Relaxed surfaces of BSe (R-3m)

Miller indices refer to the conventional cell with roughly a = 3.2 Å, c = 21.1 Å. A slab's termination, or an adsorbate's site, needn't be the most stable one. Unless it was free, the lattice is the bulk crystal's, which may come from another functional.

A (0001) slab (4 B and 4 Se atoms), relaxed in r2SCAN+rVV10:
8
Lattice="3.2552 0 0 -1.6276 2.8191 0 0 0 24.4988" pbc="T T F"
Se 0 0 6.954
B 0 1.879 7.869
B 0 1.879 9.55
Se 1.628 0.94 10.466
Se 0 1.879 14.033
B 1.628 0.94 14.949
B 1.628 0.94 16.629
Se 0 0 17.545
